Relaxed structures from a DFT study of MoCl5 adsorbed on bare RuO2(110)

They can include metastable forms and reference structures, such as a clean host or a free molecule. Learned potentials proposed many of the starting structures, and made any amorphous part.

A slab (Cl5MoO72Ru36, net moment 12 μB), relaxed in r2SCAN+rVV10 with the first 36 atoms held:
114
Lattice="11.253 0 0 -4.1649 10.4539 0 0 0 30" pbc="T T F"
O 0 0 5
O 8.683 1.742 5
O 6.114 3.484 5
O 3.544 5.227 5
O 0.975 6.969 5
O -1.594 8.711 5
O 2.367 0.725 6.229
Ru 4.341 0.871 6.229
Ru 9.967 0.871 6.229
O 6.316 1.017 6.229
O -0.202 2.467 6.229
Ru 1.772 2.613 6.229
Ru 7.398 2.613 6.229
O 3.747 2.759 6.229
O 8.481 4.21 6.229
Ru -0.797 4.356 6.229
Ru 4.829 4.356 6.229
O 1.177 4.501 6.229
O 5.911 5.952 6.229
Ru 2.26 6.098 6.229
Ru 7.886 6.098 6.229
O -1.392 6.244 6.229
O 3.342 7.694 6.229
Ru -0.31 7.84 6.229
Ru 5.316 7.84 6.229
O 7.29 7.986 6.229
O 0.773 9.436 6.229
Ru -2.879 9.582 6.229
Ru 2.747 9.582 6.229
O 4.721 9.728 6.229
O 0 0 7.457
O 8.683 1.742 7.457
O 6.114 3.484 7.457
O 3.544 5.227 7.457
O 0.975 6.969 7.457
O -1.594 8.711 7.457
O 4.343 0.87 8.099
O 1.77 2.615 8.102
O -0.801 4.358 8.109
O 7.889 6.096 8.109
O 5.32 7.838 8.103
O 2.746 9.583 8.099
Ru 5.627 -0.001 9.325
Ru 3.057 1.742 9.318
Ru 0.478 3.491 9.332
Ru 6.613 6.961 9.337
Ru 4.032 8.711 9.319
Ru 0 0 9.414
O 1.975 0.146 9.375
O 6.709 1.595 9.378
Ru 8.684 1.741 9.416
O -0.596 1.888 9.377
O 4.139 3.338 9.374
Ru 6.113 3.483 9.415
O 8.088 3.63 9.383
O 1.569 5.082 9.377
Ru 3.544 5.227 9.413
Ru 9.167 5.228 9.35
O 5.52 5.372 9.378
O -1.001 6.823 9.383
Ru 0.975 6.97 9.415
O 2.949 7.116 9.374
O 7.685 8.564 9.379
Ru -1.594 8.712 9.416
O 0.38 8.858 9.378
O 5.114 10.307 9.375
O 4.342 0.87 10.566
O 1.773 2.612 10.552
O -0.798 4.353 10.587
O 7.884 6.098 10.6
O 5.316 7.842 10.554
O 2.747 9.582 10.566
O 8.684 1.735 11.337
O 6.109 3.479 11.334
O 3.544 5.229 11.333
O 0.98 6.973 11.335
O -1.593 8.718 11.336
O 7.087 10.452 11.336
Ru 4.345 0.869 12.417
Ru 1.779 2.608 12.399
Ru 5.314 7.842 12.401
Ru 2.747 9.583 12.417
Ru -0.798 4.358 12.483
Ru 7.886 6.095 12.518
O 2.382 0.741 12.618
O 6.306 0.998 12.621
O -0.175 2.473 12.568
Ru 7.405 2.621 12.647
O 3.736 2.74 12.617
O 8.49 4.219 12.577
O 1.185 4.474 12.563
O 5.903 5.978 12.567
O -1.398 6.232 12.566
O 3.354 7.712 12.62
O 7.264 7.981 12.574
O 0.786 9.453 12.623
O 4.71 9.711 12.623
Ru 9.977 0.875 12.661
Ru 4.829 4.364 12.653
Ru 2.259 6.091 12.657
Ru -0.316 7.831 12.651
Ru -2.886 9.577 12.658
O 0.003 0.004 13.774
O 8.695 1.751 13.767
O 6.108 3.487 13.752
O 3.54 5.225 13.77
O 0.975 6.959 13.764
O -1.597 8.711 13.761
Cl -0.575 4.27 14.938
Cl 7.814 6.18 14.911
Mo 9.014 4.659 16.519
Cl 7.165 3.435 16.672
Cl -2.174 6.472 17.817
Cl -1.037 3.367 17.971

A slab (Cl5MoO72Ru36, net moment 12 μB), relaxed in r2SCAN+rVV10 with the first 36 atoms held:
114
Lattice="11.253 0 0 -4.1649 10.4539 0 0 0 30" pbc="T T F"
O 0 0 5
O 8.683 1.742 5
O 6.114 3.484 5
O 3.544 5.227 5
O 0.975 6.969 5
O -1.594 8.711 5
O 2.367 0.725 6.229
Ru 4.341 0.871 6.229
Ru 9.967 0.871 6.229
O 6.316 1.017 6.229
O -0.202 2.467 6.229
Ru 1.772 2.613 6.229
Ru 7.398 2.613 6.229
O 3.747 2.759 6.229
O 8.481 4.21 6.229
Ru -0.797 4.356 6.229
Ru 4.829 4.356 6.229
O 1.177 4.501 6.229
O 5.911 5.952 6.229
Ru 2.26 6.098 6.229
Ru 7.886 6.098 6.229
O -1.392 6.244 6.229
O 3.342 7.694 6.229
Ru -0.31 7.84 6.229
Ru 5.316 7.84 6.229
O 7.29 7.986 6.229
O 0.773 9.436 6.229
Ru -2.879 9.582 6.229
Ru 2.747 9.582 6.229
O 4.721 9.728 6.229
O 0 0 7.457
O 8.683 1.742 7.457
O 6.114 3.484 7.457
O 3.544 5.227 7.457
O 0.975 6.969 7.457
O -1.594 8.711 7.457
O 4.341 0.871 8.099
O 1.774 2.613 8.099
O -0.8 4.357 8.102
O 7.882 6.101 8.109
O 5.319 7.838 8.109
O 2.75 9.58 8.103
Ru 5.627 0 9.318
Ru 3.058 1.742 9.325
Ru 0.488 3.484 9.318
Ru 9.161 5.234 9.332
Ru 6.598 6.971 9.35
Ru 4.044 8.703 9.337
Ru 0.001 0.001 9.416
O 1.976 0.147 9.377
O 6.709 1.596 9.375
Ru 8.684 1.742 9.414
O -0.595 1.889 9.375
O 4.139 3.337 9.378
Ru 6.114 3.484 9.416
O 8.088 3.631 9.377
O 1.569 5.08 9.375
Ru 3.544 5.226 9.415
O 5.518 5.373 9.383
O -1.001 6.824 9.377
Ru 0.975 6.969 9.413
O 2.95 7.114 9.378
O 7.683 8.565 9.382
Ru -1.595 8.712 9.415
O 0.38 8.858 9.374
O 5.115 10.307 9.379
O 4.343 0.871 10.566
O 1.773 2.613 10.566
O -0.796 4.354 10.552
O 7.885 6.096 10.587
O 5.315 7.841 10.6
O 2.746 9.584 10.554
O 0.003 0.007 11.336
O 8.683 1.741 11.336
O 6.115 3.478 11.337
O 3.539 5.222 11.334
O 0.975 6.972 11.333
O -1.589 8.716 11.335
Ru 4.343 0.872 12.417
Ru 1.775 2.611 12.417
Ru -0.79 4.351 12.399
Ru 2.744 9.585 12.401
Ru 7.886 6.101 12.483
Ru 5.317 7.838 12.518
O 2.382 0.742 12.623
O 6.305 1 12.623
O -0.188 2.484 12.618
O 3.737 2.741 12.62
O 8.509 4.216 12.568
Ru 4.836 4.364 12.648
O 1.167 4.483 12.617
O 5.921 5.962 12.578
O -1.384 6.217 12.562
O 3.334 7.721 12.567
O 7.285 7.975 12.566
O 0.785 9.455 12.619
O 4.695 9.724 12.573
Ru 9.963 0.866 12.658
Ru 7.407 2.618 12.661
Ru 2.26 6.107 12.653
Ru -0.311 7.834 12.657
Ru -2.885 9.573 12.651
O 11.251 0 13.761
O 8.686 1.747 13.774
O 6.126 3.494 13.767
O 3.538 5.23 13.752
O 0.97 6.968 13.77
O -1.595 8.702 13.764
Cl 8.11 6.014 14.938
Cl 5.245 7.924 14.911
Mo 6.448 6.407 16.52
Cl 4.601 5.18 16.673
Cl 6.514 8.223 17.816
Cl 7.651 5.118 17.974

A slab (Cl5MoO72Ru36, net moment 10.3 μB), relaxed in r2SCAN+rVV10 with the first 36 atoms held:
114
Lattice="11.253 0 0 -4.1649 10.4539 0 0 0 30" pbc="T T F"
O 0 0 5
O 8.683 1.742 5
O 6.114 3.484 5
O 3.544 5.227 5
O 0.975 6.969 5
O -1.594 8.711 5
O 2.367 0.725 6.229
Ru 4.341 0.871 6.229
Ru 9.967 0.871 6.229
O 6.316 1.017 6.229
O -0.202 2.467 6.229
Ru 1.772 2.613 6.229
Ru 7.398 2.613 6.229
O 3.747 2.759 6.229
O 8.481 4.21 6.229
Ru -0.797 4.356 6.229
Ru 4.829 4.356 6.229
O 1.177 4.501 6.229
O 5.911 5.952 6.229
Ru 2.26 6.098 6.229
Ru 7.886 6.098 6.229
O -1.392 6.244 6.229
O 3.342 7.694 6.229
Ru -0.31 7.84 6.229
Ru 5.316 7.84 6.229
O 7.29 7.986 6.229
O 0.773 9.436 6.229
Ru -2.879 9.582 6.229
Ru 2.747 9.582 6.229
O 4.721 9.728 6.229
O 0 0 7.457
O 8.683 1.742 7.457
O 6.114 3.484 7.457
O 3.544 5.227 7.457
O 0.975 6.969 7.457
O -1.594 8.711 7.457
O 4.346 0.863 8.106
O 1.767 2.62 8.105
O -0.799 4.364 8.116
O 7.895 6.096 8.113
O 5.314 7.837 8.11
O 2.741 9.578 8.109
Ru 3.057 1.742 9.319
Ru 0.479 3.495 9.346
Ru 6.619 6.958 9.343
Ru 4.019 8.717 9.342
Ru 11.245 0.006 9.406
O 1.967 0.153 9.368
O 6.714 1.588 9.374
Ru 8.684 1.743 9.414
O -0.598 1.895 9.373
O 4.148 3.332 9.366
Ru 6.122 3.477 9.408
O 8.094 3.631 9.378
O 1.574 5.079 9.38
Ru 3.554 5.221 9.39
Ru 9.165 5.234 9.37
O 5.531 5.365 9.372
O -1.006 6.827 9.386
Ru 0.974 6.968 9.403
O 2.951 7.112 9.38
O 7.677 8.57 9.373
Ru -1.602 8.718 9.393
O 0.377 8.859 9.383
O 5.106 10.31 9.37
Ru 1.472 10.443 9.352
O 5.317 7.848 10.546
O 4.345 0.876 10.563
O 1.771 2.608 10.563
O -0.809 4.344 10.625
O 7.883 6.095 10.624
O 2.759 9.599 10.632
O 11.219 0.028 11.33
O 8.686 1.739 11.343
O 6.146 3.451 11.328
O 3.603 5.181 11.31
O 0.973 6.968 11.295
O -1.651 8.758 11.313
Ru 4.34 0.867 12.414
Ru 1.783 2.618 12.414
Ru 5.317 7.837 12.389
Ru -0.769 4.389 12.522
O 1.212 4.492 12.496
Ru 2.332 6.049 12.502
O -1.394 6.265 12.531
O 3.37 7.662 12.509
Ru -0.381 7.886 12.504
O 0.738 9.447 12.511
O 2.372 0.755 12.627
O 3.749 2.731 12.627
O 8.519 4.223 12.643
O 5.914 5.971 12.551
Ru 7.89 6.107 12.598
O 7.253 8.001 12.561
Ru 2.721 9.541 12.554
Ru 9.959 0.876 12.684
O 6.29 0.981 12.664
O -0.175 2.504 12.653
Ru 7.414 2.609 12.675
Ru 4.877 4.334 12.665
Ru -2.928 9.612 12.668
O 4.703 9.689 12.656
O 3.602 5.179 13.723
O 0.989 6.981 13.675
O -1.653 8.762 13.715
O 11.236 0.025 13.814
O 8.684 1.732 13.807
O 6.137 3.474 13.8
Cl 7.816 6.195 14.865
Cl 2.392 9.068 15.068
Cl -0.238 4.865 15.162
Mo 1.025 6.943 15.457
Cl 2.615 6.035 16.719
Cl -0.466 7.962 16.745

A slab (Cl5MoO72Ru36, net moment 7.2 μB), relaxed in r2SCAN+rVV10 with the first 36 atoms held:
114
Lattice="11.253 0 0 -4.1649 10.4539 0 0 0 30" pbc="T T F"
O 0 0 5
O 8.683 1.742 5
O 6.114 3.484 5
O 3.544 5.227 5
O 0.975 6.969 5
O -1.594 8.711 5
O 2.367 0.725 6.229
Ru 4.341 0.871 6.229
Ru 9.967 0.871 6.229
O 6.316 1.017 6.229
O -0.202 2.467 6.229
Ru 1.772 2.613 6.229
Ru 7.398 2.613 6.229
O 3.747 2.759 6.229
O 8.481 4.21 6.229
Ru -0.797 4.356 6.229
Ru 4.829 4.356 6.229
O 1.177 4.501 6.229
O 5.911 5.952 6.229
Ru 2.26 6.098 6.229
Ru 7.886 6.098 6.229
O -1.392 6.244 6.229
O 3.342 7.694 6.229
Ru -0.31 7.84 6.229
Ru 5.316 7.84 6.229
O 7.29 7.986 6.229
O 0.773 9.436 6.229
Ru -2.879 9.582 6.229
Ru 2.747 9.582 6.229
O 4.721 9.728 6.229
O 0 0 7.457
O 8.683 1.742 7.457
O 6.114 3.484 7.457
O 3.544 5.227 7.457
O 0.975 6.969 7.457
O -1.594 8.711 7.457
O 4.338 0.862 8.108
O 1.766 2.611 8.109
O -0.801 4.351 8.106
O 7.891 6.09 8.102
O 5.309 7.833 8.101
O 2.739 9.579 8.108
Ru 3.064 1.733 9.334
Ru 0.469 3.493 9.344
Ru -2.068 5.211 9.347
Ru 6.601 6.962 9.313
Ru 4.015 8.716 9.334
O 1.973 0.14 9.381
O 6.701 1.589 9.361
Ru 8.675 1.739 9.406
O -0.602 1.889 9.383
O 4.138 3.335 9.374
Ru 6.109 3.479 9.412
O 8.086 3.628 9.377
O 1.563 5.079 9.377
Ru 3.534 5.225 9.411
O 5.515 5.367 9.385
O -1.001 6.813 9.375
Ru 0.971 6.963 9.421
O 2.943 7.112 9.39
O 7.678 8.562 9.362
Ru -1.596 8.702 9.393
O 0.378 8.853 9.388
O 5.107 10.304 9.365
Ru 1.46 10.446 9.353
Ru 7.084 10.45 9.402
O 1.78 2.622 10.549
O 5.318 7.826 10.545
O 4.349 0.89 10.604
O -0.798 4.364 10.625
O 7.887 6.095 10.563
O 2.748 9.579 10.593
O 8.648 1.734 11.317
O 6.105 3.454 11.332
O -1.62 8.683 11.302
O 7.058 10.445 11.327
O 3.539 5.186 11.359
O 0.973 6.927 11.351
Ru 1.758 2.601 12.394
Ru 7.878 6.078 12.412
Ru 5.319 7.816 12.392
O 2.331 0.73 12.503
Ru 4.32 0.824 12.512
O -0.193 2.458 12.529
O 3.364 7.65 12.521
Ru -0.345 7.83 12.534
O 0.78 9.403 12.47
Ru 2.755 9.551 12.54
O 4.731 9.683 12.523
Ru 9.936 0.87 12.637
O 6.291 0.972 12.607
O 8.465 4.213 12.591
Ru -0.803 4.338 12.597
O 1.193 4.481 12.596
O 5.926 5.942 12.625
Ru 2.307 6.05 12.593
O -1.423 6.236 12.616
O 7.276 7.963 12.6
Ru -2.929 9.605 12.582
Ru 7.378 2.584 12.657
O 3.715 2.706 12.653
Ru 4.842 4.302 12.7
O 11.208 0.025 13.721
O 8.662 1.728 13.764
O 6.11 3.44 13.811
O 3.604 5.181 13.767
O -1.577 8.78 13.777
O 0.885 7.15 14.113
Cl 2.943 9.463 14.812
Cl -0.756 4.184 14.856
Cl 4.161 0.368 14.951
Mo -0.168 8.311 15.033
Cl -1.79 7.073 15.999
Cl 0.787 8.516 17.091

A slab (Cl5MoO72Ru36, net moment 7 μB), relaxed in rev-vdW-DF2 with the first 36 atoms held:
114
Lattice="11.316 0 0 -4.1882 10.5124 0 0 0 30.168" pbc="T T F"
O 0 0 5.028
O 8.732 1.752 5.028
O 6.148 3.503 5.028
O 3.564 5.256 5.028
O 0.981 7.008 5.028
O -1.603 8.76 5.028
O 2.38 0.729 6.264
Ru 4.365 0.876 6.264
Ru 10.023 0.876 6.264
O 6.351 1.023 6.264
O -0.203 2.481 6.264
Ru 1.782 2.628 6.264
Ru 7.439 2.628 6.264
O 3.768 2.775 6.264
O 8.528 4.234 6.264
Ru -0.802 4.38 6.264
Ru 4.856 4.38 6.264
O 1.184 4.526 6.264
O 5.944 5.985 6.264
Ru 2.273 6.132 6.264
Ru 7.93 6.132 6.264
O -1.4 6.279 6.264
O 3.361 7.737 6.264
Ru -0.312 7.884 6.264
Ru 5.346 7.884 6.264
O 7.331 8.031 6.264
O 0.777 9.489 6.264
Ru -2.895 9.636 6.264
Ru 2.762 9.636 6.264
O 4.747 9.783 6.264
O 0 0 7.499
O 8.732 1.752 7.499
O 6.148 3.503 7.499
O 3.564 5.256 7.499
O 0.981 7.008 7.499
O -1.603 8.76 7.499
O 4.369 0.876 8.156
O 1.781 2.631 8.159
O -0.804 4.384 8.165
O 7.935 6.132 8.166
O 5.35 7.884 8.16
O 2.763 9.639 8.156
Ru 5.66 0.002 9.373
O 1.982 0.141 9.425
O 6.753 1.615 9.431
Ru 3.077 1.753 9.368
O -0.603 1.893 9.427
O 4.169 3.367 9.427
Ru 0.484 3.512 9.378
O 8.13 3.645 9.431
O 1.584 5.12 9.428
Ru -2.095 5.259 9.391
O 5.547 5.396 9.427
O -0.999 6.87 9.433
Ru 6.65 7.004 9.382
O 2.962 7.15 9.425
O 7.734 8.623 9.43
Ru 4.055 8.762 9.368
O 0.378 8.901 9.428
O 5.149 10.375 9.427
Ru 0.002 0.002 9.454
Ru 8.734 1.753 9.455
Ru 6.149 3.506 9.455
Ru 3.566 5.258 9.453
Ru 0.982 7.011 9.455
Ru -1.602 8.763 9.455
O 4.369 0.878 10.601
O 1.784 2.629 10.588
O -0.8 4.379 10.619
O 7.929 6.135 10.629
O 5.348 7.886 10.591
O 2.764 9.638 10.601
O 0.003 0.003 11.386
O 8.735 1.753 11.386
O 6.147 3.508 11.384
O 3.57 5.26 11.383
O 0.986 7.014 11.386
O -1.602 8.768 11.386
Ru 4.371 0.879 12.476
Ru 1.788 2.63 12.46
Ru -0.802 4.389 12.539
Ru 5.348 7.89 12.464
Ru 2.765 9.64 12.476
O 2.4 0.757 12.627
O 6.341 1.003 12.626
O -0.174 2.499 12.598
O 3.753 2.755 12.625
O 8.543 4.254 12.609
O 1.188 4.502 12.592
O 5.948 6.02 12.6
Ru 7.933 6.134 12.561
O -1.409 6.267 12.594
O 3.38 7.764 12.629
O 7.308 8.021 12.599
O 0.796 9.515 12.629
O 4.736 9.765 12.63
Ru 10.033 0.886 12.7
Ru 7.452 2.638 12.686
Ru 4.857 4.394 12.693
Ru 2.274 6.13 12.696
Ru -0.315 7.878 12.689
Ru -2.899 9.635 12.696
O 0.005 0.008 13.791
O 8.74 1.762 13.794
O 6.143 3.502 13.765
O 3.563 5.257 13.795
O 0.983 7.008 13.784
O -1.599 8.769 13.778
Cl -0.594 4.306 14.991
Cl 7.885 6.233 14.971
Mo 9.052 4.712 16.55
Cl 7.211 3.466 16.668
Cl -2.177 6.516 17.873
Cl -1.073 3.414 18.016

A slab (Cl5MoO72Ru36, net moment 9.3 μB), relaxed in vdW-DF2 with the first 36 atoms held:
114
Lattice="11.6063 0 0 -4.2956 10.7821 0 0 0 30.942" pbc="T T F"
O 0 0 5.157
O 8.956 1.797 5.157
O 6.306 3.593 5.157
O 3.655 5.391 5.157
O 1.006 7.188 5.157
O -1.644 8.985 5.157
O 2.441 0.748 6.425
Ru 4.477 0.898 6.425
Ru 10.28 0.898 6.425
O 6.514 1.049 6.425
O -0.208 2.545 6.425
Ru 1.828 2.695 6.425
Ru 7.63 2.695 6.425
O 3.865 2.846 6.425
O 8.747 4.342 6.425
Ru -0.822 4.493 6.425
Ru 4.981 4.493 6.425
O 1.214 4.642 6.425
O 6.097 6.139 6.425
Ru 2.331 6.29 6.425
Ru 8.134 6.29 6.425
O -1.436 6.44 6.425
O 3.447 7.936 6.425
Ru -0.32 8.086 6.425
Ru 5.483 8.086 6.425
O 7.519 8.237 6.425
O 0.797 9.732 6.425
Ru -2.969 9.883 6.425
Ru 2.833 9.883 6.425
O 4.869 10.034 6.425
O 0 0 7.691
O 8.956 1.797 7.691
O 6.306 3.593 7.691
O 3.655 5.391 7.691
O 1.006 7.188 7.691
O -1.644 8.985 7.691
O 4.48 0.897 8.367
O 1.826 2.697 8.369
O -0.826 4.495 8.377
O 8.137 6.288 8.378
O 5.486 8.085 8.371
O 2.833 9.884 8.367
Ru 5.804 0 9.62
Ru 3.154 1.796 9.614
Ru 0.494 3.6 9.625
Ru 9.455 5.393 9.641
Ru 6.821 7.18 9.631
Ru 4.159 8.985 9.614
Ru 0.001 0 9.697
O 2.034 0.146 9.668
O 6.924 1.651 9.672
Ru 8.957 1.796 9.698
O -0.617 1.944 9.67
O 4.272 3.448 9.668
Ru 6.305 3.594 9.697
O 8.339 3.74 9.675
O 1.621 5.246 9.67
Ru 3.656 5.391 9.695
O 5.691 5.536 9.67
O -1.028 7.042 9.676
Ru 1.006 7.188 9.698
O 3.039 7.335 9.667
O 7.93 8.838 9.672
Ru -1.644 8.986 9.698
O 0.389 9.131 9.672
O 5.278 10.636 9.668
O 4.479 0.899 10.884
O 1.829 2.695 10.874
O -0.822 4.49 10.905
O 8.131 6.29 10.916
O 5.484 8.086 10.876
O 2.834 9.884 10.886
O 0.001 0.001 11.674
O 8.958 1.795 11.674
O 6.303 3.595 11.67
O 3.658 5.393 11.671
O 1.01 7.19 11.673
O -1.645 8.99 11.673
Ru 4.48 0.898 12.803
Ru 1.831 2.694 12.787
Ru 5.484 8.088 12.79
Ru 2.834 9.884 12.803
O -0.178 2.56 12.942
O 8.761 4.358 12.947
Ru -0.823 4.497 12.862
O 1.216 4.613 12.936
O 6.098 6.172 12.942
Ru 8.135 6.289 12.898
O -1.445 6.424 12.931
O 7.491 8.227 12.94
O 2.458 0.775 12.967
Ru 10.29 0.903 13.039
O 6.502 1.026 12.964
Ru 7.639 2.702 13.012
O 3.846 2.822 12.966
Ru 4.979 4.504 13.027
Ru 2.332 6.285 13.034
O 3.467 7.961 12.971
Ru -0.324 8.078 13.017
O 0.814 9.756 12.967
Ru -2.978 9.882 13.03
O 4.855 10.009 12.972
O 8.966 1.8 14.145
O 6.295 3.591 14.117
O 1.012 7.183 14.14
O -1.645 8.993 14.126
O 0.001 0.007 14.159
O 3.651 5.39 14.158
Cl -0.609 4.426 15.443
Cl 8.088 6.398 15.392
Mo 9.272 4.789 17.035
Cl 7.386 3.53 17.078
Cl -2.281 6.613 18.403
Cl -1.162 3.426 18.527

A slab (Cl5MoO72Ru36, net moment 4.8 μB), relaxed in rev-vdW-DF2 with the first 36 atoms held:
114
Lattice="11.316 0 0 -4.1882 10.5124 0 0 0 30.168" pbc="T T F"
O 0 0 5.028
O 8.732 1.752 5.028
O 6.148 3.503 5.028
O 3.564 5.256 5.028
O 0.981 7.008 5.028
O -1.603 8.76 5.028
O 2.38 0.729 6.264
Ru 4.365 0.876 6.264
Ru 10.023 0.876 6.264
O 6.351 1.023 6.264
O -0.203 2.481 6.264
Ru 1.782 2.628 6.264
Ru 7.439 2.628 6.264
O 3.768 2.775 6.264
O 8.528 4.234 6.264
Ru -0.802 4.38 6.264
Ru 4.856 4.38 6.264
O 1.184 4.526 6.264
O 5.944 5.985 6.264
Ru 2.273 6.132 6.264
Ru 7.93 6.132 6.264
O -1.4 6.279 6.264
O 3.361 7.737 6.264
Ru -0.312 7.884 6.264
Ru 5.346 7.884 6.264
O 7.331 8.031 6.264
O 0.777 9.489 6.264
Ru -2.895 9.636 6.264
Ru 2.762 9.636 6.264
O 4.747 9.783 6.264
O 0 0 7.499
O 8.732 1.752 7.499
O 6.148 3.503 7.499
O 3.564 5.256 7.499
O 0.981 7.008 7.499
O -1.603 8.76 7.499
O 4.361 0.869 8.167
O 1.777 2.622 8.167
O -0.806 4.375 8.164
O 7.93 6.122 8.161
O 5.34 7.877 8.158
O 2.753 9.634 8.166
O 1.981 0.132 9.428
O 6.744 1.607 9.415
Ru 3.081 1.744 9.383
Ru 8.723 1.749 9.447
O -0.61 1.889 9.433
O 4.162 3.362 9.423
Ru 0.473 3.511 9.39
Ru 6.143 3.499 9.449
O 8.124 3.639 9.431
O 1.575 5.114 9.425
Ru -2.083 5.24 9.392
O 5.538 5.391 9.435
O -1.002 6.858 9.423
Ru 6.636 7 9.364
O 2.952 7.145 9.44
O 7.728 8.615 9.411
Ru -1.605 8.751 9.436
Ru 4.039 8.765 9.38
O 0.376 8.895 9.436
O 5.143 10.369 9.416
Ru 1.468 10.507 9.395
Ru 7.124 10.509 9.437
Ru 3.554 5.254 9.456
Ru 0.975 7.002 9.455
O 4.373 0.89 10.636
O 1.786 2.636 10.587
O 7.934 6.127 10.599
O 5.344 7.87 10.582
O 2.756 9.63 10.624
O -0.804 4.389 10.654
O 8.704 1.737 11.367
O 6.127 3.474 11.381
O 3.554 5.211 11.413
O 0.988 6.956 11.409
O -1.628 8.738 11.361
O 7.1 10.502 11.375
O 2.355 0.729 12.547
Ru 1.767 2.605 12.457
Ru 7.925 6.097 12.473
Ru 5.342 7.854 12.454
O 0.804 9.457 12.533
O 4.759 9.73 12.524
Ru 4.347 0.814 12.569
O 6.316 0.967 12.635
O -0.186 2.466 12.551
O 8.514 4.23 12.599
Ru -0.812 4.348 12.628
O 1.176 4.485 12.634
O 5.96 5.977 12.63
O -1.434 6.245 12.647
O 3.382 7.71 12.559
Ru -0.335 7.861 12.596
O 7.308 7.985 12.611
Ru 2.778 9.601 12.579
Ru -2.953 9.65 12.635
Ru 10.002 0.859 12.663
Ru 7.41 2.593 12.688
O 3.727 2.704 12.683
Ru 4.859 4.322 12.726
Ru 2.303 6.087 12.661
O 8.725 1.729 13.736
O 6.133 3.467 13.829
O 3.588 5.236 13.77
O -1.61 8.8 13.838
O 7.094 10.509 13.77
O 0.905 7.168 14.17
Cl -0.81 4.145 14.91
Cl 3.08 9.583 14.862
Cl 4.191 0.312 15.013
Mo -0.213 8.313 15.066
Cl -1.77 7.041 16.086
Cl 0.895 8.523 17.049

A slab (Cl5MoO72Ru36, net moment 6.4 μB), relaxed in vdW-DF2 with the first 36 atoms held:
114
Lattice="11.6063 0 0 -4.2956 10.7821 0 0 0 30.942" pbc="T T F"
O 0 0 5.157
O 8.956 1.797 5.157
O 6.306 3.593 5.157
O 3.655 5.391 5.157
O 1.006 7.188 5.157
O -1.644 8.985 5.157
O 2.441 0.748 6.425
Ru 4.477 0.898 6.425
Ru 10.28 0.898 6.425
O 6.514 1.049 6.425
O -0.208 2.545 6.425
Ru 1.828 2.695 6.425
Ru 7.63 2.695 6.425
O 3.865 2.846 6.425
O 8.747 4.342 6.425
Ru -0.822 4.493 6.425
Ru 4.981 4.493 6.425
O 1.214 4.642 6.425
O 6.097 6.139 6.425
Ru 2.331 6.29 6.425
Ru 8.134 6.29 6.425
O -1.436 6.44 6.425
O 3.447 7.936 6.425
Ru -0.32 8.086 6.425
Ru 5.483 8.086 6.425
O 7.519 8.237 6.425
O 0.797 9.732 6.425
Ru -2.969 9.883 6.425
Ru 2.833 9.883 6.425
O 4.869 10.034 6.425
O 0 0 7.691
O 8.956 1.797 7.691
O 6.306 3.593 7.691
O 3.655 5.391 7.691
O 1.006 7.188 7.691
O -1.644 8.985 7.691
O 4.478 0.891 8.381
O 1.827 2.692 8.377
O -0.826 4.492 8.377
O 8.135 6.287 8.376
O 5.479 8.085 8.374
O 2.829 9.882 8.383
Ru 3.164 1.785 9.63
Ru 0.485 3.603 9.636
Ru -2.134 5.379 9.646
Ru 6.808 7.185 9.618
Ru 4.141 8.995 9.642
Ru 11.601 -0.001 9.679
O 2.034 0.146 9.668
O 6.92 1.647 9.666
Ru 8.951 1.796 9.693
O -0.623 1.946 9.67
O 4.273 3.44 9.663
Ru 6.304 3.591 9.692
O 8.339 3.738 9.673
O 1.612 5.245 9.662
Ru 3.646 5.393 9.682
O 5.691 5.535 9.668
O -1.024 7.035 9.673
Ru 1.007 7.184 9.682
O 3.032 7.338 9.671
O 7.923 8.835 9.661
Ru -1.641 8.978 9.685
O 0.393 9.127 9.679
O 5.27 10.636 9.662
Ru 1.511 10.776 9.656
O 4.492 0.897 10.923
O 1.825 2.707 10.868
O -0.824 4.493 10.94
O 8.142 6.288 10.893
O 5.481 8.085 10.881
O 2.832 9.885 10.937
O 3.675 5.359 11.644
O 11.554 0.01 11.66
O 8.936 1.79 11.664
O 6.309 3.571 11.668
O 1.016 7.164 11.685
O -1.677 8.995 11.661
Ru 1.815 2.697 12.78
Ru 8.141 6.286 12.816
Ru -0.301 8.073 12.842
Ru 5.482 8.076 12.799
O 2.408 0.764 12.854
Ru 4.45 0.868 12.913
O -1.438 6.465 12.928
O 3.467 7.904 12.917
O 7.511 8.218 12.941
O 0.787 9.697 12.917
Ru -3.03 9.928 12.941
Ru 10.264 0.898 13.028
O 6.479 1.003 13.007
O -0.184 2.567 12.959
Ru 7.62 2.671 13.013
O 3.822 2.805 12.963
O 8.748 4.368 12.968
Ru -0.82 4.505 12.979
Ru 5.001 4.454 13.041
O 1.23 4.631 12.957
Ru 2.404 6.232 12.972
O 6.121 6.159 12.973
Ru 2.826 9.853 12.97
O 4.862 9.986 12.954
O 11.586 0.015 14.135
O 8.96 1.786 14.12
O 3.691 5.367 14.125
O 6.286 3.579 14.152
O -1.634 9.068 14.267
Cl -0.751 4.624 15.322
Cl 2.847 9.657 15.311
Cl 4.083 0.747 15.415
Mo -1.545 9.351 16.113
Cl 8.401 7.73 16.469
O -0.174 8.6 16.752
Cl 1.771 0.037 17.604
